Relaxed structures: Fm-3m Ag(111) on P4/mbm KAlF4(001)

10 cells of Ag(111) on 3 of KAlF4(001), with [1-21] along [100]; the film is strained by +3.5% and −0.4% in the plane and −1.0% along its normal. The learned potential PET-MAD placed the film on the substrate, for up to three pairs of terminations. DFT then relaxed up to 6 Å on each side of the interface, with the rest of the substrate held and the rest of the film rigid, and the same atoms of each slab alone.

The interface (Ag50Al18F72K18), relaxed in r2SCAN+rVV10:
158
Lattice="4.9816 0 0 0 14.9447 0 0 0 43.2" pbc="T T F"
K 4.971 2.484 6.844
K 4.971 7.466 6.844
K 4.971 12.448 6.844
F 2.482 2.501 7.498
F 4.96 4.974 7.498
F 2.482 7.482 7.498
F 4.96 9.956 7.498
F 2.482 12.464 7.498
F 4.96 14.937 7.498
Al 4.971 0 9.27
F 1.517 0.964 9.267
F 4.023 1.542 9.268
Al 2.48 2.493 9.27
F 0.935 3.437 9.271
F 3.441 4.021 9.29
Al 4.971 4.981 9.27
F 1.517 5.946 9.267
F 4.023 6.524 9.268
Al 2.48 7.474 9.27
F 0.935 8.418 9.271
F 3.441 9.003 9.29
Al 4.971 9.963 9.27
F 1.517 10.927 9.267
F 4.023 11.505 9.268
Al 2.48 12.456 9.27
F 0.935 13.4 9.271
F 3.441 13.985 9.29
F 4.978 0.007 11.041
F 2.476 2.484 11.042
F 4.978 4.989 11.041
F 2.476 7.465 11.042
F 4.978 9.97 11.041
F 2.476 12.447 11.042
K 2.491 0 12.352
K 0 2.491 12.352
K 2.491 4.982 12.352
K 0 7.472 12.352
K 2.491 9.963 12.352
K 0 12.454 12.352
F 0 0 13.646
F 2.491 2.491 13.646
F 0 4.982 13.646
F 2.491 7.472 13.646
F 0 9.963 13.646
F 2.491 12.454 13.646
Al 0 0 15.414
F 1.546 0.945 15.414
F 4.037 1.546 15.414
Al 2.491 2.491 15.414
F 0.945 3.436 15.414
F 3.436 4.037 15.414
Al 0 4.982 15.414
F 1.546 5.926 15.414
F 4.037 6.527 15.414
Al 2.491 7.472 15.414
F 0.945 8.417 15.414
F 3.436 9.018 15.414
Al 0 9.963 15.414
F 1.546 10.908 15.414
F 4.037 11.509 15.414
Al 2.491 12.454 15.414
F 0.945 13.399 15.414
F 3.436 14 15.414
F 0 0 17.182
F 2.491 2.491 17.182
F 0 4.982 17.182
F 2.491 7.472 17.182
F 0 9.963 17.182
F 2.491 12.454 17.182
K 2.491 0 18.476
K 0 2.491 18.476
K 2.491 4.982 18.476
K 0 7.472 18.476
K 2.491 9.963 18.476
K 0 12.454 18.476
F 4.953 0.028 19.785
F 2.53 2.458 19.783
F 4.951 5.016 19.784
F 2.531 7.439 19.785
F 4.953 9.995 19.784
F 2.527 12.423 19.785
F 1.541 0.934 21.542
F 0.954 3.439 21.469
F 3.431 4.026 21.547
F 1.541 5.916 21.543
F 0.955 8.421 21.473
F 3.431 9.007 21.548
F 1.541 10.898 21.546
F 0.954 13.402 21.479
F 3.432 13.988 21.549
F 4.012 1.516 21.601
Al 2.485 2.482 21.553
Al 4.979 4.97 21.554
F 4.013 6.497 21.605
Al 2.485 7.463 21.555
Al 4.978 9.952 21.554
F 4.012 11.479 21.601
Al 2.485 12.444 21.556
Al 4.978 14.933 21.555
F 2.438 2.508 23.321
F 0.027 4.924 23.323
F 2.437 7.488 23.323
F 0.024 9.909 23.323
F 2.443 12.469 23.326
F 0.023 14.891 23.324
K 2.509 0.013 23.917
K 2.515 4.995 23.921
K 2.51 9.977 23.919
Ag 0.609 1.931 27.043
Ag 0.61 7.915 27.041
Ag 3.088 12.396 27.044
Ag 0.601 13.891 27.049
Ag 3.103 0.444 27.128
Ag 3.094 3.418 27.074
Ag 0.596 4.923 27.056
Ag 3.095 6.428 27.082
Ag 3.102 9.401 27.124
Ag 0.6 10.9 27.052
Ag 4.838 0.44 29.37
Ag 2.329 1.942 29.379
Ag 4.826 3.426 29.36
Ag 2.333 4.922 29.364
Ag 4.828 6.42 29.361
Ag 2.329 7.905 29.379
Ag 4.837 9.405 29.369
Ag 2.331 10.912 29.369
Ag 4.819 12.396 29.355
Ag 2.33 13.877 29.37
Ag 1.568 0.439 31.677
Ag 4.059 1.934 31.677
Ag 1.568 3.428 31.677
Ag 4.059 4.923 31.677
Ag 1.568 6.417 31.677
Ag 4.059 7.912 31.677
Ag 1.568 9.406 31.677
Ag 4.059 10.901 31.677
Ag 1.568 12.395 31.677
Ag 4.059 13.89 31.677
Ag 3.276 0.441 33.985
Ag 0.786 1.935 33.985
Ag 3.276 3.429 33.985
Ag 0.786 4.924 33.985
Ag 3.276 6.418 33.985
Ag 0.786 7.913 33.985
Ag 3.276 9.407 33.985
Ag 0.786 10.902 33.985
Ag 3.276 12.396 33.985
Ag 0.786 13.891 33.985
Ag 4.976 0.441 36.309
Ag 2.485 1.935 36.309
Ag 4.976 3.43 36.309
Ag 2.485 4.924 36.309
Ag 4.976 6.419 36.309
Ag 2.485 7.913 36.309
Ag 4.976 9.408 36.309
Ag 2.485 10.902 36.309
Ag 4.976 12.397 36.309
Ag 2.485 13.891 36.309

The strained slab of Fm-3m Ag(111) alone (Ag50), relaxed in r2SCAN+rVV10:
50
Lattice="4.9816 0 0 0 14.9447 0 0 0 22.4" pbc="T T F"
Ag 3.096 0.438 6.596
Ag 0.605 1.933 6.596
Ag 3.096 3.429 6.596
Ag 0.606 4.923 6.596
Ag 3.097 6.417 6.596
Ag 0.606 7.911 6.595
Ag 3.097 9.405 6.596
Ag 0.606 10.9 6.596
Ag 3.095 12.395 6.597
Ag 0.605 13.889 6.596
Ag 4.816 0.439 8.895
Ag 2.325 1.933 8.894
Ag 4.815 3.427 8.894
Ag 2.325 4.922 8.895
Ag 4.815 6.416 8.895
Ag 2.325 7.91 8.895
Ag 4.816 9.405 8.894
Ag 2.326 10.899 8.895
Ag 4.816 12.393 8.894
Ag 2.325 13.889 8.895
Ag 1.549 0.438 11.204
Ag 4.039 1.932 11.204
Ag 1.549 3.427 11.204
Ag 4.039 4.921 11.204
Ag 1.549 6.416 11.204
Ag 4.039 7.91 11.204
Ag 1.549 9.405 11.204
Ag 4.039 10.899 11.204
Ag 1.549 12.393 11.204
Ag 4.039 13.888 11.204
Ag 3.257 0.439 13.513
Ag 0.766 1.933 13.513
Ag 3.257 3.428 13.513
Ag 0.766 4.922 13.513
Ag 3.257 6.417 13.513
Ag 0.766 7.911 13.513
Ag 3.257 9.406 13.513
Ag 0.766 10.9 13.513
Ag 3.257 12.395 13.513
Ag 0.766 13.889 13.513
Ag 4.957 0.439 15.837
Ag 2.466 1.934 15.837
Ag 4.957 3.428 15.837
Ag 2.466 4.923 15.837
Ag 4.957 6.417 15.837
Ag 2.466 7.912 15.837
Ag 4.957 9.406 15.837
Ag 2.466 10.901 15.837
Ag 4.957 12.395 15.837
Ag 2.466 13.889 15.837
